Relaxed structures from a DFT study of these cases:
- a 2-atom Ag cluster on hydroxylated α-Al2O3(0001), with 15.3 bridging OH per nm²
- a single Ag adatom on hydroxylated α-Al2O3(0001), with 15.3 bridging OH per nm²
- a 3-atom Ag cluster on hydroxylated α-Al2O3(0001), with 15.3 bridging OH per nm²
- a 4-atom Ag cluster on hydroxylated α-Al2O3(0001), with 15.3 bridging OH per nm²
- a 5-atom Ag cluster on hydroxylated α-Al2O3(0001), with 15.3 bridging OH per nm²
- a 6-atom Ag cluster on hydroxylated α-Al2O3(0001), with 15.3 bridging OH per nm²

They can include metastable forms and reference structures, such as a clean host or a free molecule. Learned potentials proposed many of the starting structures, and made any amorphous part.

A slab (Ag6Al49H21O84), relaxed in r2SCAN+rVV10 with the first 35 atoms held:
160
Lattice="12.5758 0 0 -6.2879 10.891 0 0 0 26" pbc="T T F"
Al 0.001 0 2
Al 8.085 1.556 2
Al 3.594 3.112 2
Al -0.897 4.668 2
Al 7.187 6.224 2
Al 2.696 7.78 2
Al -1.796 9.336 2
O 11.002 0.59 2.137
O 1.299 1.069 2.137
O 3.871 1.453 2.137
O 6.511 2.146 2.137
O 9.383 2.625 2.137
O -0.621 3.009 2.137
O 2.019 3.702 2.137
O 4.892 4.181 2.137
O 7.464 4.565 2.137
O -2.472 5.258 2.137
O 0.401 5.737 2.137
O 2.972 6.121 2.137
O 5.612 6.814 2.137
O -4.091 7.293 2.137
O -1.519 7.677 2.137
O 1.121 8.369 2.137
O 3.994 8.848 2.137
O 6.565 9.233 2.137
O -3.37 9.925 2.137
O -0.498 10.404 2.137
O 2.074 10.788 2.137
Al 5.39 1.038 3.002
Al 0.899 2.594 3.002
Al 8.984 4.149 3.002
Al 4.492 5.705 3.002
Al 0.001 7.261 3.002
Al -4.49 8.817 3.002
Al 3.594 10.373 3.002
Al 2.695 0.519 3.278
Al 10.78 2.075 3.279
Al 6.29 3.631 3.278
Al 1.796 5.186 3.278
Al -2.695 6.742 3.279
Al 5.392 8.299 3.278
Al 0.898 9.855 3.278
O 4.277 0.065 4.28
O 6.791 0.559 4.279
O 9.596 0.931 4.282
O -0.216 1.619 4.28
O 2.297 2.115 4.277
O 5.106 2.487 4.278
O 7.868 3.176 4.28
O 10.381 3.671 4.277
O 0.614 4.044 4.278
O 3.378 4.731 4.277
O 5.891 5.226 4.275
O 8.698 5.6 4.278
O -1.116 6.29 4.279
O 1.398 6.787 4.278
O 4.208 7.157 4.276
O 6.972 7.845 4.278
O -3.091 8.339 4.278
O -0.283 8.713 4.281
O 2.479 9.4 4.28
O 4.992 9.894 4.28
O -4.775 10.268 4.279
Al 3.594 3.11 5.147
Al 2.698 7.779 5.143
Al 8.086 1.557 5.155
Al -0.9 4.667 5.153
Al 7.188 6.222 5.154
Al -1.797 9.335 5.153
Al -6.285 10.89 5.158
Al 5.389 1.04 5.609
Al 0.894 2.593 5.612
Al 8.98 4.15 5.614
Al 4.495 5.703 5.606
Al -0.003 7.264 5.611
Al -4.493 8.815 5.612
Al 3.593 10.374 5.609
O 8.364 0.114 6.477
O 11.184 0.473 6.476
O 1.112 0.965 6.471
O 3.87 1.672 6.464
O 6.696 2.03 6.471
O 9.199 2.518 6.469
O -0.624 3.231 6.462
O 2.204 3.588 6.471
O 4.707 4.069 6.461
O 7.461 4.786 6.466
O -2.29 5.142 6.47
O 0.208 5.631 6.455
O 2.966 6.336 6.452
O 5.802 6.704 6.454
O 8.303 7.187 6.467
O -1.515 7.903 6.47
O 1.307 8.268 6.477
O 3.806 8.741 6.469
O 6.566 9.457 6.467
O -3.188 9.812 6.47
O -0.686 10.303 6.467
Al 2.693 0.514 7.396
Al 10.786 2.074 7.398
Al 6.294 3.628 7.406
Al 1.78 5.185 7.377
Al -2.692 6.739 7.398
Al 5.402 8.294 7.391
Al 0.886 9.861 7.387
Al 12.554 0.017 7.733
Al 8.07 1.583 7.726
Al 3.582 3.114 7.707
Al -0.921 4.686 7.726
Al 7.17 6.24 7.724
Al 2.689 7.781 7.702
Al -1.822 9.352 7.723
O 4.228 7.309 8.531
O 6.94 0.444 8.606
O 9.605 1.095 8.58
O -0.421 1.54 8.634
O 2.451 2.01 8.617
O 5.113 2.656 8.577
O 7.659 3.095 8.633
O -2.039 3.552 8.617
O 0.63 4.224 8.558
O 3.207 4.667 8.608
O 6.01 5.125 8.57
H 3.967 5.281 8.558
O 8.707 5.763 8.568
O -1.321 6.208 8.626
O 1.535 6.674 8.563
O 6.764 7.761 8.627
O -2.943 8.222 8.613
O -0.273 8.897 8.591
O 5.13 9.775 8.605
H 3.07 9.95 8.617
O -4.767 10.438 8.575
O -2.219 10.877 8.628
H 4.814 0.609 8.653
H 0.332 2.155 8.665
H 8.396 3.727 8.677
H -0.565 6.817 8.662
H 7.519 8.373 8.666
O 2.314 9.328 8.652
H -2.564 7.94 9.449
H 7.292 0.217 9.47
H 9.768 1.383 9.479
H 2.831 1.726 9.453
H 5.275 2.909 9.49
H -1.646 3.294 9.456
H 0.752 4.426 9.496
H 6.213 4.935 9.495
H 8.862 5.988 9.486
H 1.768 6.436 9.471
H 4.429 7.37 9.471
H -0.196 9.226 9.489
H 5.474 9.478 9.452
H -4.608 10.688 9.486
Ag 2.422 8.523 10.845
Ag 3.106 4.465 10.973
Ag 0.726 3.782 11.995
Ag 1.397 6.357 12.029
Ag 4.082 6.808 12.05
Ag 5.551 4.576 12.06

A slab (Ag6Al49H21O84), relaxed in r2SCAN+rVV10 with the first 35 atoms held:
160
Lattice="12.5758 0 0 -6.2879 10.891 0 0 0 26" pbc="T T F"
Al 0.001 0 2
Al 8.085 1.556 2
Al 3.594 3.112 2
Al -0.897 4.668 2
Al 7.187 6.224 2
Al 2.696 7.78 2
Al -1.796 9.336 2
O 11.002 0.59 2.137
O 1.299 1.069 2.137
O 3.871 1.453 2.137
O 6.511 2.146 2.137
O 9.383 2.625 2.137
O -0.621 3.009 2.137
O 2.019 3.702 2.137
O 4.892 4.181 2.137
O 7.464 4.565 2.137
O -2.472 5.258 2.137
O 0.401 5.737 2.137
O 2.972 6.121 2.137
O 5.612 6.814 2.137
O -4.091 7.293 2.137
O -1.519 7.677 2.137
O 1.121 8.369 2.137
O 3.994 8.848 2.137
O 6.565 9.233 2.137
O -3.37 9.925 2.137
O -0.498 10.404 2.137
O 2.074 10.788 2.137
Al 5.39 1.038 3.002
Al 0.899 2.594 3.002
Al 8.984 4.149 3.002
Al 4.492 5.705 3.002
Al 0.001 7.261 3.002
Al -4.49 8.817 3.002
Al 3.594 10.373 3.002
Al 2.696 0.518 3.28
Al 10.779 2.075 3.28
Al 6.29 3.631 3.281
Al 1.797 5.188 3.281
Al -2.695 6.743 3.28
Al 5.39 8.298 3.282
Al 0.899 9.854 3.281
O 4.277 0.066 4.279
O 6.79 0.559 4.279
O 9.598 0.932 4.28
O -0.217 1.621 4.278
O 2.297 2.117 4.279
O 5.108 2.49 4.278
O 7.868 3.177 4.28
O 10.381 3.67 4.275
O 0.616 4.044 4.28
O 3.377 4.733 4.283
O 5.889 5.226 4.281
O 8.697 5.6 4.277
O -1.114 6.289 4.277
O 1.401 6.782 4.28
O 4.206 7.155 4.283
O 6.969 7.843 4.28
O -3.093 8.338 4.277
O -0.283 8.712 4.279
O 2.479 9.401 4.283
O 4.991 9.895 4.279
O -4.775 10.267 4.276
Al 0.001 0 5.144
Al 3.596 3.11 5.144
Al -0.9 4.668 5.147
Al 8.087 1.555 5.152
Al 7.188 6.222 5.153
Al 2.695 7.78 5.155
Al -1.796 9.333 5.151
Al 5.392 1.035 5.611
Al 0.896 2.596 5.611
Al 8.979 4.151 5.61
Al 4.49 5.706 5.613
Al -0.004 7.264 5.612
Al -4.493 8.815 5.611
Al 3.592 10.372 5.615
O 8.364 0.119 6.47
O 11.185 0.48 6.475
O 1.112 0.962 6.456
O 3.868 1.676 6.455
O 6.697 2.032 6.467
O 9.194 2.517 6.461
O -0.627 3.227 6.46
O 2.208 3.597 6.477
O 4.706 4.075 6.474
O 7.461 4.788 6.465
O -2.29 5.15 6.456
O 0.211 5.63 6.458
O 2.972 6.336 6.478
O 5.794 6.699 6.474
O 8.296 7.186 6.466
O -1.521 7.901 6.464
O 1.308 8.255 6.469
O 3.809 8.741 6.472
O 6.558 9.452 6.456
O -3.184 9.812 6.459
O -0.681 10.298 6.465
Al 2.698 0.51 7.385
Al 10.769 2.078 7.391
Al 6.299 3.628 7.391
Al 1.781 5.191 7.385
Al -2.696 6.742 7.39
Al 5.392 8.294 7.397
Al 0.9 9.85 7.395
Al 12.566 0.003 7.704
Al 8.066 1.571 7.725
Al 3.589 3.112 7.706
Al -0.93 4.688 7.714
Al 7.165 6.243 7.728
Al 2.677 7.8 7.731
Al -1.819 9.355 7.723
O 0.617 4.215 8.547
O -4.76 10.437 8.545
O 6.941 0.442 8.614
H 4.82 0.603 8.649
O 9.609 1.113 8.588
O -0.387 1.549 8.613
O 2.438 2.007 8.579
H 0.362 2.177 8.588
O 5.122 2.647 8.56
O 7.665 3.096 8.628
O 10.519 3.559 8.577
H 8.421 3.708 8.648
O 6.036 5.109 8.612
H 3.964 5.278 8.649
O 8.705 5.766 8.568
O -1.326 6.207 8.621
O 1.538 6.665 8.592
H -0.577 6.826 8.648
O 4.215 7.323 8.584
O 6.764 7.766 8.628
O -2.951 8.226 8.604
O -0.28 8.879 8.572
O 2.27 9.316 8.634
O 5.149 9.788 8.616
O -2.22 10.879 8.617
O 3.211 4.653 8.656
H 7.517 8.381 8.655
H 3.021 9.934 8.674
H 7.326 0.164 9.448
H 6.419 4.825 9.446
H 9.73 1.42 9.493
H 2.719 1.705 9.451
H 5.314 2.81 9.483
H -1.817 3.373 9.497
H 0.682 4.402 9.493
H 8.884 6.001 9.479
H 1.798 6.439 9.488
H 4.377 7.598 9.486
H -2.588 7.965 9.453
H -0.124 9.14 9.479
H 5.534 9.531 9.461
H -4.619 10.614 9.483
Ag 2.655 3.999 10.808
Ag -0.498 1.244 10.968
Ag 0.252 3.721 11.95
Ag -5.303 10.117 11.918
Ag 2.032 1.676 11.982
Ag 10.279 2.943 11.984

A slab (Ag6Al49H21O84), relaxed in r2SCAN+rVV10 with the first 35 atoms held:
160
Lattice="12.5758 0 0 -6.2879 10.891 0 0 0 26" pbc="T T F"
Al 0.001 0 2
Al 8.085 1.556 2
Al 3.594 3.112 2
Al -0.897 4.668 2
Al 7.187 6.224 2
Al 2.696 7.78 2
Al -1.796 9.336 2
O 11.002 0.59 2.137
O 1.299 1.069 2.137
O 3.871 1.453 2.137
O 6.511 2.146 2.137
O 9.383 2.625 2.137
O -0.621 3.009 2.137
O 2.019 3.702 2.137
O 4.892 4.181 2.137
O 7.464 4.565 2.137
O -2.472 5.258 2.137
O 0.401 5.737 2.137
O 2.972 6.121 2.137
O 5.612 6.814 2.137
O -4.091 7.293 2.137
O -1.519 7.677 2.137
O 1.121 8.369 2.137
O 3.994 8.848 2.137
O 6.565 9.233 2.137
O -3.37 9.925 2.137
O -0.498 10.404 2.137
O 2.074 10.788 2.137
Al 5.39 1.038 3.002
Al 0.899 2.594 3.002
Al 8.984 4.149 3.002
Al 4.492 5.705 3.002
Al 0.001 7.261 3.002
Al -4.49 8.817 3.002
Al 3.594 10.373 3.002
Al 2.696 0.52 3.279
Al 10.779 2.075 3.279
Al 6.289 3.632 3.281
Al 1.798 5.187 3.282
Al -2.694 6.742 3.281
Al 5.39 8.297 3.281
Al 0.9 9.854 3.281
O 4.276 0.064 4.283
O 6.788 0.558 4.28
O 9.596 0.933 4.278
O -0.217 1.622 4.274
O 2.298 2.114 4.275
O 5.105 2.487 4.28
O 7.867 3.177 4.281
O 10.38 3.672 4.278
O 0.612 4.044 4.278
O 3.379 4.734 4.278
O 5.891 5.226 4.278
O 8.698 5.601 4.28
O -1.114 6.29 4.281
O 1.399 6.782 4.28
O 4.208 7.156 4.28
O 6.972 7.844 4.28
O -3.092 8.34 4.281
O -0.282 8.712 4.281
O 2.479 9.4 4.282
O 4.991 9.895 4.276
O -4.772 10.267 4.278
Al 0 0 5.136
Al 3.592 3.113 5.149
Al -1.793 9.333 5.148
Al 8.086 1.555 5.151
Al -0.9 4.667 5.153
Al 7.186 6.223 5.154
Al 2.699 7.777 5.157
Al 5.388 1.038 5.61
Al 0.895 2.599 5.606
Al 8.978 4.153 5.612
Al 4.49 5.705 5.615
Al 0.002 7.257 5.614
Al -4.493 8.817 5.613
Al 3.591 10.37 5.613
O 1.106 0.96 6.448
O 8.362 0.122 6.467
O 11.182 0.485 6.463
O 3.868 1.668 6.469
O 6.693 2.032 6.47
O 9.192 2.521 6.464
O -0.629 3.226 6.46
O 2.209 3.594 6.451
O 4.709 4.072 6.466
O 7.463 4.79 6.466
O -2.289 5.146 6.468
O 0.213 5.626 6.466
O 2.972 6.342 6.469
O 5.797 6.7 6.469
O 8.302 7.191 6.47
O -1.52 7.899 6.465
O 1.307 8.256 6.47
O 3.806 8.74 6.468
O 6.556 9.451 6.45
O -3.18 9.816 6.48
O -0.682 10.299 6.473
Al 2.683 0.523 7.379
Al 10.767 2.078 7.382
Al 6.291 3.63 7.395
Al 1.799 5.181 7.395
Al -2.694 6.739 7.392
Al 5.388 8.291 7.401
Al 0.911 9.851 7.39
Al 8.061 1.576 7.723
Al 3.576 3.134 7.719
Al -0.918 4.686 7.727
Al 7.164 6.245 7.727
Al 2.675 7.792 7.734
Al -1.801 9.34 7.715
Al 6.267 10.889 7.689
O 2.414 2.009 8.546
O 0.626 4.2 8.543
O -4.767 10.434 8.538
O 6.938 0.443 8.612
H 4.865 0.628 8.607
O 9.606 1.112 8.579
O -0.388 1.545 8.608
H 0.358 2.176 8.561
O 5.109 2.646 8.571
O 7.662 3.096 8.627
O -2.045 3.553 8.603
O 3.169 4.644 8.63
O 6.037 5.109 8.607
O 8.707 5.777 8.574
O -1.321 6.208 8.629
O 1.54 6.663 8.607
O 4.215 7.326 8.58
O 6.758 7.763 8.626
O -2.926 8.235 8.631
O -0.264 8.875 8.566
O 2.275 9.32 8.632
O 5.131 9.791 8.58
O -2.169 10.888 8.642
H 8.413 3.713 8.653
H 3.917 5.263 8.668
H -0.554 6.806 8.653
H 7.497 8.39 8.676
H 3.035 9.926 8.659
H 7.328 0.164 9.444
H -2.52 7.915 9.441
H 9.719 1.393 9.491
H 2.553 1.845 9.489
H 5.252 2.898 9.484
H -1.714 3.343 9.484
H 0.797 4.284 9.486
H 6.407 4.84 9.451
H 8.862 6.029 9.484
H 1.88 6.367 9.454
H 4.398 7.579 9.486
H -0.061 9.078 9.478
H 5.409 9.591 9.484
H -4.689 10.644 9.48
Ag 3.467 0.029 10.87
Ag -0.541 1.295 10.959
Ag -0.038 3.735 11.943
Ag 1.946 1.952 11.959
Ag 4.777 9.928 12.002
Ag -5.158 10.242 11.975

A slab (Ag6Al49H21O84), relaxed in r2SCAN+rVV10 with the first 35 atoms held:
160
Lattice="12.5758 0 0 -6.2879 10.891 0 0 0 26" pbc="T T F"
Al 0.001 0 2
Al 8.085 1.556 2
Al 3.594 3.112 2
Al -0.897 4.668 2
Al 7.187 6.224 2
Al 2.696 7.78 2
Al -1.796 9.336 2
O 11.002 0.59 2.137
O 1.299 1.069 2.137
O 3.871 1.453 2.137
O 6.511 2.146 2.137
O 9.383 2.625 2.137
O -0.621 3.009 2.137
O 2.019 3.702 2.137
O 4.892 4.181 2.137
O 7.464 4.565 2.137
O -2.472 5.258 2.137
O 0.401 5.737 2.137
O 2.972 6.121 2.137
O 5.612 6.814 2.137
O -4.091 7.293 2.137
O -1.519 7.677 2.137
O 1.121 8.369 2.137
O 3.994 8.848 2.137
O 6.565 9.233 2.137
O -3.37 9.925 2.137
O -0.498 10.404 2.137
O 2.074 10.788 2.137
Al 5.39 1.038 3.002
Al 0.899 2.594 3.002
Al 8.984 4.149 3.002
Al 4.492 5.705 3.002
Al 0.001 7.261 3.002
Al -4.49 8.817 3.002
Al 3.594 10.373 3.002
Al 2.696 0.519 3.281
Al 10.78 2.075 3.281
Al 6.288 3.631 3.28
Al 1.797 5.187 3.282
Al -2.694 6.743 3.282
Al 5.391 8.298 3.281
Al 0.898 9.854 3.281
O 4.276 0.066 4.28
O 6.789 0.561 4.277
O 9.599 0.932 4.278
O -0.215 1.622 4.28
O 2.297 2.115 4.278
O 5.106 2.489 4.279
O 7.868 3.178 4.279
O 10.382 3.67 4.28
O 0.613 4.044 4.282
O 3.376 4.733 4.28
O 5.89 5.227 4.278
O 8.699 5.6 4.28
O -1.113 6.288 4.283
O 1.399 6.782 4.279
O 4.207 7.155 4.277
O 6.971 7.845 4.28
O -3.091 8.338 4.279
O -0.283 8.711 4.28
O 2.478 9.401 4.28
O 4.992 9.895 4.278
O -4.774 10.267 4.278
Al 8.086 1.556 5.144
Al 2.696 7.78 5.146
Al -6.285 10.89 5.145
Al 3.593 3.111 5.15
Al -0.898 4.667 5.157
Al 7.187 6.223 5.153
Al -1.794 9.334 5.153
Al 5.388 1.039 5.612
Al 0.895 2.593 5.611
Al 8.982 4.153 5.61
Al 4.49 5.708 5.61
Al -0.003 7.259 5.615
Al -4.491 8.815 5.614
Al 3.595 10.373 5.613
O 8.356 0.117 6.457
O 11.192 0.486 6.467
O 1.118 0.96 6.465
O 3.871 1.678 6.466
O 6.694 2.04 6.469
O 9.193 2.517 6.462
O -0.623 3.228 6.472
O 2.201 3.587 6.469
O 4.702 4.076 6.462
O 7.46 4.786 6.466
O -2.286 5.146 6.467
O 0.216 5.629 6.472
O 2.969 6.341 6.464
O 5.796 6.702 6.466
O 8.301 7.184 6.467
O -1.517 7.899 6.47
O 1.301 8.254 6.475
O 3.81 8.737 6.46
O 6.561 9.454 6.46
O -3.183 9.812 6.464
O -0.684 10.299 6.463
Al 2.705 0.515 7.393
Al 10.774 2.077 7.394
Al 6.275 3.637 7.38
Al 1.796 5.181 7.394
Al -2.691 6.739 7.398
Al 5.394 8.295 7.402
Al 0.889 9.854 7.39
Al 12.573 0.002 7.706
Al 8.072 1.56 7.706
Al 3.569 3.129 7.723
Al -0.919 4.686 7.736
Al 7.167 6.249 7.725
Al 2.684 7.782 7.707
Al -1.819 9.35 7.725
O 6.939 0.455 8.594
O 9.612 1.106 8.559
O -0.365 1.555 8.616
O 2.443 2 8.607
H 0.384 2.182 8.589
O 5.115 2.667 8.578
O 7.689 3.121 8.609
O 10.514 3.555 8.585
H 8.441 3.747 8.579
O 0.625 4.21 8.572
O 3.172 4.653 8.623
O 6.027 5.118 8.592
H 3.927 5.266 8.647
O 8.704 5.76 8.569
O -1.325 6.204 8.634
O 1.56 6.673 8.629
O 4.215 7.335 8.579
O 6.759 7.764 8.623
O -2.946 8.221 8.608
O -0.277 8.899 8.595
O 2.295 9.325 8.591
O 5.128 9.8 8.581
H 3.043 9.952 8.612
O -4.758 10.428 8.558
O -2.218 10.875 8.623
H 4.823 0.598 8.66
H -0.576 6.82 8.687
H 7.505 8.385 8.665
H 1.968 6.355 9.44
H 7.22 0.246 9.498
H 9.719 1.266 9.507
H 2.797 1.725 9.456
H 5.218 2.934 9.494
H -1.879 3.34 9.506
H 0.777 4.434 9.491
H 6.332 4.899 9.476
H 8.874 5.983 9.485
H 4.379 7.576 9.494
H -2.584 7.957 9.457
H -0.181 9.234 9.493
H 5.347 9.594 9.497
H -4.571 10.584 9.484
Ag 11.873 1.151 10.885
Ag 7.615 2.623 10.897
Ag 2.049 8.916 10.963
Ag 4.036 10.259 12.101
Ag 7.694 0.297 12.175
Ag 9.812 2.074 12.266

A slab (Ag6Al49H21O84), relaxed in r2SCAN+rVV10 with the first 35 atoms held:
160
Lattice="12.5758 0 0 -6.2879 10.891 0 0 0 26" pbc="T T F"
Al 0.001 0 2
Al 8.085 1.556 2
Al 3.594 3.112 2
Al -0.897 4.668 2
Al 7.187 6.224 2
Al 2.696 7.78 2
Al -1.796 9.336 2
O 11.002 0.59 2.137
O 1.299 1.069 2.137
O 3.871 1.453 2.137
O 6.511 2.146 2.137
O 9.383 2.625 2.137
O -0.621 3.009 2.137
O 2.019 3.702 2.137
O 4.892 4.181 2.137
O 7.464 4.565 2.137
O -2.472 5.258 2.137
O 0.401 5.737 2.137
O 2.972 6.121 2.137
O 5.612 6.814 2.137
O -4.091 7.293 2.137
O -1.519 7.677 2.137
O 1.121 8.369 2.137
O 3.994 8.848 2.137
O 6.565 9.233 2.137
O -3.37 9.925 2.137
O -0.498 10.404 2.137
O 2.074 10.788 2.137
Al 5.39 1.038 3.002
Al 0.899 2.594 3.002
Al 8.984 4.149 3.002
Al 4.492 5.705 3.002
Al 0.001 7.261 3.002
Al -4.49 8.817 3.002
Al 3.594 10.373 3.002
Al 2.695 0.519 3.279
Al 10.781 2.075 3.279
Al 6.289 3.632 3.28
Al 1.797 5.187 3.279
Al -2.694 6.742 3.281
Al 5.391 8.299 3.28
Al 0.899 9.853 3.279
O 4.275 0.066 4.278
O 6.788 0.561 4.279
O 9.599 0.934 4.278
O -0.216 1.622 4.279
O 2.296 2.115 4.275
O 5.107 2.488 4.28
O 7.869 3.178 4.283
O 10.38 3.67 4.281
O 0.613 4.044 4.277
O 3.378 4.734 4.276
O 5.892 5.227 4.279
O 8.698 5.599 4.283
O -1.115 6.288 4.28
O 1.398 6.782 4.277
O 4.209 7.156 4.279
O 6.971 7.845 4.282
O -3.094 8.339 4.279
O -0.283 8.711 4.276
O 2.481 9.401 4.279
O 4.993 9.894 4.278
O -4.774 10.267 4.28
Al 8.088 1.554 5.146
Al 3.592 3.113 5.146
Al -1.794 9.335 5.145
Al 0.003 -0.001 5.152
Al -0.897 4.667 5.154
Al 7.186 6.224 5.155
Al 2.696 7.778 5.152
Al 5.387 1.04 5.61
Al 0.895 2.595 5.609
Al 8.982 4.151 5.613
Al 4.488 5.709 5.61
Al -0.002 7.26 5.61
Al -4.492 8.817 5.615
Al 3.595 10.37 5.611
O 8.359 0.12 6.455
O 11.189 0.477 6.466
O 1.109 0.962 6.46
O 3.864 1.671 6.459
O 6.699 2.041 6.478
O 9.197 2.519 6.474
O -0.624 3.232 6.464
O 2.203 3.595 6.454
O 4.702 4.074 6.456
O 7.464 4.781 6.478
O -2.29 5.144 6.473
O 0.212 5.63 6.465
O 2.97 6.344 6.462
O 5.8 6.701 6.468
O 8.3 7.185 6.472
O -1.526 7.896 6.456
O 1.308 8.256 6.459
O 3.811 8.742 6.465
O 6.566 9.454 6.469
O -3.186 9.816 6.475
O -0.685 10.297 6.458
Al 2.684 0.522 7.391
Al 10.79 2.072 7.391
Al 6.273 3.635 7.386
Al 1.796 5.186 7.391
Al -2.692 6.739 7.399
Al 5.392 8.295 7.396
Al 0.902 9.845 7.388
Al 12.558 0.015 7.724
Al 8.08 1.555 7.707
Al 3.562 3.131 7.711
Al -0.919 4.688 7.728
Al 7.168 6.244 7.73
Al 2.674 7.798 7.722
Al -1.806 9.338 7.707
O 5.109 2.659 8.549
O -0.269 8.882 8.549
O 6.931 0.451 8.583
H 4.854 0.623 8.583
O 9.614 1.091 8.559
O -0.419 1.541 8.626
O 2.434 2.004 8.575
H 0.337 2.155 8.645
O -2.049 3.554 8.611
H 8.456 3.72 8.649
O 0.621 4.21 8.568
O 3.167 4.65 8.621
O 6.03 5.108 8.593
H 3.916 5.27 8.648
O 8.706 5.768 8.583
O -1.321 6.209 8.629
O 1.543 6.669 8.602
O 4.213 7.324 8.573
O 6.763 7.761 8.634
O -2.935 8.232 8.617
O 2.272 9.322 8.617
O 5.146 9.778 8.615
H 3.024 9.936 8.649
O -4.763 10.449 8.588
O -2.182 10.887 8.613
O 7.702 3.096 8.656
H -0.567 6.824 8.657
H 7.514 8.378 8.674
H -1.669 3.27 9.447
H 5.537 9.501 9.447
H 7.218 0.146 9.452
H 9.811 1.247 9.482
H 2.676 1.822 9.495
H 5.164 2.866 9.491
H 0.801 4.442 9.479
H 6.293 4.883 9.488
H 8.864 6.046 9.486
H 1.906 6.404 9.451
H 4.364 7.591 9.479
H -2.55 7.974 9.462
H -0.123 9.056 9.487
H -4.644 10.759 9.492
Ag 7.143 2.455 10.811
Ag -2.241 10.645 10.973
Ag 2.213 1.418 11.993
Ag 4.759 2.218 12.002
Ag -0.805 8.624 11.982
Ag 6.545 0.172 12.058

A slab (Ag6Al49H21O84), relaxed in PBEsol with the first 35 atoms held:
160
Lattice="12.5758 0 0 -6.2879 10.891 0 0 0 26" pbc="T T F"
Al 0.001 0 2
Al 8.085 1.556 2
Al 3.594 3.112 2
Al -0.897 4.668 2
Al 7.187 6.224 2
Al 2.696 7.78 2
Al -1.796 9.336 2
O 11.002 0.59 2.137
O 1.299 1.069 2.137
O 3.871 1.453 2.137
O 6.511 2.146 2.137
O 9.383 2.625 2.137
O -0.621 3.009 2.137
O 2.019 3.702 2.137
O 4.892 4.181 2.137
O 7.464 4.565 2.137
O -2.472 5.258 2.137
O 0.401 5.737 2.137
O 2.972 6.121 2.137
O 5.612 6.814 2.137
O -4.091 7.293 2.137
O -1.519 7.677 2.137
O 1.121 8.369 2.137
O 3.994 8.848 2.137
O 6.565 9.233 2.137
O -3.37 9.925 2.137
O -0.498 10.404 2.137
O 2.074 10.788 2.137
Al 5.39 1.038 3.002
Al 0.899 2.594 3.002
Al 8.984 4.149 3.002
Al 4.492 5.705 3.002
Al 0.001 7.261 3.002
Al -4.49 8.817 3.002
Al 3.594 10.373 3.002
Al 2.696 0.518 3.292
Al 10.779 2.075 3.292
Al 6.29 3.631 3.292
Al 1.797 5.188 3.293
Al -2.695 6.743 3.292
Al 5.39 8.298 3.294
Al 0.899 9.854 3.293
O 4.275 0.068 4.288
O 6.788 0.557 4.288
O 9.601 0.932 4.29
O -0.218 1.623 4.288
O 2.295 2.115 4.289
O 5.11 2.49 4.288
O 7.867 3.179 4.289
O 10.38 3.668 4.285
O 0.618 4.044 4.29
O 3.376 4.735 4.292
O 5.887 5.224 4.29
O 8.7 5.6 4.286
O -1.115 6.292 4.286
O 1.4 6.78 4.29
O 4.208 7.155 4.293
O 6.968 7.846 4.289
O -3.094 8.336 4.286
O -0.28 8.712 4.288
O 2.478 9.403 4.292
O 4.989 9.893 4.289
O -4.772 10.268 4.286
Al 0.002 0 5.159
Al 8.087 1.554 5.166
Al 3.596 3.11 5.159
Al -0.901 4.667 5.16
Al 7.188 6.222 5.166
Al 2.695 7.78 5.169
Al -1.796 9.334 5.164
Al 5.39 1.034 5.623
Al 0.895 2.596 5.625
Al 8.978 4.15 5.622
Al 4.489 5.706 5.625
Al -0.005 7.263 5.623
Al -4.494 8.816 5.623
Al 3.592 10.373 5.628
O 8.362 0.12 6.487
O 11.185 0.481 6.497
O 1.111 0.961 6.479
O 3.866 1.676 6.473
O 6.696 2.031 6.486
O 9.192 2.517 6.48
O -0.631 3.227 6.478
O 2.209 3.598 6.498
O 4.704 4.076 6.494
O 7.46 4.79 6.481
O -2.29 5.149 6.475
O 0.208 5.63 6.476
O 2.972 6.336 6.498
O 5.793 6.699 6.492
O 8.296 7.186 6.482
O -1.522 7.902 6.478
O 1.308 8.255 6.488
O 3.809 8.74 6.491
O 6.556 9.453 6.473
O -3.186 9.812 6.48
O -0.681 10.297 6.482
Al 2.697 0.509 7.415
Al 10.766 2.079 7.415
Al 6.298 3.628 7.409
Al 1.778 5.191 7.407
Al -2.696 6.742 7.408
Al 5.392 8.294 7.419
Al 0.899 9.851 7.415
Al 12.564 0.002 7.734
Al 3.588 3.111 7.735
Al -0.934 4.688 7.743
Al -1.82 9.356 7.75
Al 8.063 1.573 7.754
Al 7.163 6.245 7.754
Al 2.675 7.8 7.758
O 9.611 1.1 8.62
O -0.381 1.558 8.65
O 2.426 2.008 8.61
H 0.379 2.197 8.606
O 5.127 2.627 8.584
O 10.503 3.559 8.61
O 0.62 4.197 8.57
O 6.03 5.105 8.646
O 8.707 5.752 8.594
O 1.526 6.662 8.622
O 4.216 7.305 8.611
O -2.954 8.219 8.636
O -0.277 8.864 8.6
O -4.761 10.422 8.585
O -2.216 10.886 8.649
O 6.937 0.437 8.651
H 4.833 0.621 8.669
O 7.667 3.107 8.657
H 8.438 3.727 8.661
O 3.219 4.66 8.7
H 3.984 5.296 8.683
O -1.323 6.216 8.651
H -0.56 6.842 8.665
O 6.768 7.774 8.659
H 7.532 8.399 8.675
O 2.276 9.326 8.666
O 5.141 9.783 8.652
H 3.039 9.952 8.691
H 7.383 0.125 9.457
H 9.74 1.436 9.526
H 2.732 1.693 9.483
H 5.316 2.832 9.51
H -1.806 3.354 9.533
H 0.693 4.385 9.529
H 6.468 4.783 9.451
H 8.886 6.027 9.503
H 1.83 6.4 9.507
H 4.378 7.621 9.511
H -2.531 7.917 9.457
H -0.122 9.167 9.505
H 5.577 9.503 9.479
H -4.638 10.631 9.533
Ag 2.636 4.023 10.822
Ag -0.459 1.3 10.988
Ag 2.034 1.743 12.044
Ag 10.307 2.939 12.03
Ag 0.255 3.761 11.989
Ag -5.304 10.21 12.023
